Relaxed structures from a DFT study of Hf(cyclo[CCHCHCHCH]) adsorbed on Hf/N-terminated HfN(100)

They can include metastable forms and reference structures, such as a clean host or a free molecule. Learned potentials proposed many of the starting structures, and made any amorphous part.

A slab (C5H4Hf41N40, net moment 0.9 μB), relaxed in rev-vdW-DF2 with the first 40 atoms held:
90
Lattice="10.1277 0 0 0 10.1277 0 0 0 25" pbc="T T F"
N 0.01 0 6
Hf 5.074 0 6
N 3.048 1.013 6
Hf 8.112 1.013 6
Hf 1.023 2.026 6
N 6.087 2.026 6
Hf 4.061 3.038 6
N 9.125 3.038 6
N 2.035 4.051 6
Hf 7.099 4.051 6
Hf 0.01 5.064 6
N 5.074 5.064 6
Hf 3.048 6.077 6
N 8.112 6.077 6
N 1.023 7.089 6
Hf 6.087 7.089 6
N 4.061 8.102 6
Hf 9.125 8.102 6
Hf 2.035 9.115 6
N 7.099 9.115 6
Hf 0.01 0 8.265
N 5.074 0 8.265
Hf 3.048 1.013 8.265
N 8.112 1.013 8.265
N 1.023 2.026 8.265
Hf 6.087 2.026 8.265
N 4.061 3.038 8.265
Hf 9.125 3.038 8.265
Hf 2.035 4.051 8.265
N 7.099 4.051 8.265
N 0.01 5.064 8.265
Hf 5.074 5.064 8.265
N 3.048 6.077 8.265
Hf 8.112 6.077 8.265
Hf 1.023 7.089 8.265
N 6.087 7.089 8.265
Hf 4.061 8.102 8.265
N 9.125 8.102 8.265
N 2.035 9.115 8.265
Hf 7.099 9.115 8.265
Hf 5.107 0.003 10.526
Hf 0.999 2.019 10.52
Hf 4.074 3.029 10.52
Hf 7.107 4.027 10.519
Hf 0.003 5.053 10.525
Hf 3.044 6.078 10.518
Hf 6.097 7.112 10.515
Hf 9.109 8.132 10.526
Hf 2.023 9.123 10.525
N 0.006 0.004 10.575
N 3.053 1.013 10.559
Hf 8.106 1.002 10.637
N 6.09 2.022 10.574
N 9.119 3.029 10.565
N 2.038 4.045 10.555
N 5.078 5.071 10.555
N 8.11 6.078 10.56
N 1.013 7.092 10.556
N 4.06 8.107 10.56
N 7.1 9.112 10.55
Hf 3.048 1.017 12.701
Hf 2.046 4.058 12.707
Hf 5.066 5.079 12.697
Hf 8.113 6.073 12.704
Hf 1.029 7.074 12.703
Hf 4.043 8.098 12.705
N 8.111 1.011 12.84
N 1.058 2.039 12.793
Hf 6.041 2.07 12.812
Hf 9.159 3.101 12.795
N 7.082 4.088 12.792
N 3.05 6.079 12.848
N 6.07 7.061 12.796
N 9.135 8.082 12.801
Hf 0.07 10.112 12.815
N 5.051 10.123 12.8
N 4.052 3.046 12.859
N 0.02 5.087 12.852
N 2.048 9.116 12.862
Hf 7.064 9.053 12.904
Hf 8.155 1.097 14.952
C 7.098 9.158 15.179
H 5.268 0.254 15.672
H 9.156 8.397 15.701
C 8.3 9.014 15.971
C 6.267 10.053 15.955
C 6.954 0.338 17.126
C 8.217 9.82 17.136
H 6.583 1.02 17.89
H 8.979 9.925 17.908

A slab (C5H4Hf41N40, net moment 1.1 μB), relaxed in rev-vdW-DF2 with the first 40 atoms held:
90
Lattice="10.1277 0 0 0 10.1277 0 0 0 25" pbc="T T F"
N 0.01 0 6
Hf 5.074 0 6
N 3.048 1.013 6
Hf 8.112 1.013 6
Hf 1.023 2.026 6
N 6.087 2.026 6
Hf 4.061 3.038 6
N 9.125 3.038 6
N 2.035 4.051 6
Hf 7.099 4.051 6
Hf 0.01 5.064 6
N 5.074 5.064 6
Hf 3.048 6.077 6
N 8.112 6.077 6
N 1.023 7.089 6
Hf 6.087 7.089 6
N 4.061 8.102 6
Hf 9.125 8.102 6
Hf 2.035 9.115 6
N 7.099 9.115 6
Hf 0.01 0 8.265
N 5.074 0 8.265
Hf 3.048 1.013 8.265
N 8.112 1.013 8.265
N 1.023 2.026 8.265
Hf 6.087 2.026 8.265
N 4.061 3.038 8.265
Hf 9.125 3.038 8.265
Hf 2.035 4.051 8.265
N 7.099 4.051 8.265
N 0.01 5.064 8.265
Hf 5.074 5.064 8.265
N 3.048 6.077 8.265
Hf 8.112 6.077 8.265
Hf 1.023 7.089 8.265
N 6.087 7.089 8.265
Hf 4.061 8.102 8.265
N 9.125 8.102 8.265
N 2.035 9.115 8.265
Hf 7.099 9.115 8.265
Hf 8.107 0.997 10.523
Hf 1.023 2.035 10.52
Hf 4.063 3.057 10.521
Hf 7.097 4.074 10.52
Hf 0.01 5.073 10.527
Hf 3.058 6.078 10.471
Hf 9.106 8.092 10.535
Hf 2.042 9.1 10.522
Hf 5.083 10.105 10.519
N 3.051 1.013 10.571
N 6.084 2.028 10.564
N 9.124 3.042 10.562
N 2.035 4.055 10.583
N 5.077 5.066 10.588
N 8.116 6.077 10.574
N 1.021 7.087 10.586
Hf 6.092 7.094 10.63
N 4.061 8.102 10.592
N 7.097 9.111 10.569
N 0.016 10.122 10.569
N 3.033 6.068 12.606
Hf 3.048 1.022 12.707
Hf 6.092 2.049 12.701
Hf 9.146 3.019 12.705
Hf 0.019 10.122 12.712
N 5.048 0.038 12.785
N 8.119 1.027 12.849
N 4.068 3.011 12.809
N 7.104 4.012 12.793
Hf 2.049 4.081 12.784
N 0.009 5.05 12.821
Hf 5.015 5.07 12.839
Hf 8.153 6.023 12.815
Hf 1.062 7.077 12.787
N 6.125 7.104 12.809
Hf 4.015 8.063 12.845
N 9.161 8.108 12.816
N 2.025 9.142 12.812
Hf 7.091 9.185 12.816
N 1.03 2.031 12.851
Hf 6.277 7.165 14.918
C 4.179 6.472 15.132
C 3.74 5.093 15.21
C 2.954 7.246 15.215
C 2.32 5.035 15.33
C 1.832 6.377 15.337
H 4.397 4.23 15.368
H 2.905 8.33 15.374
H 0.82 6.662 15.644
H 1.738 4.167 15.658
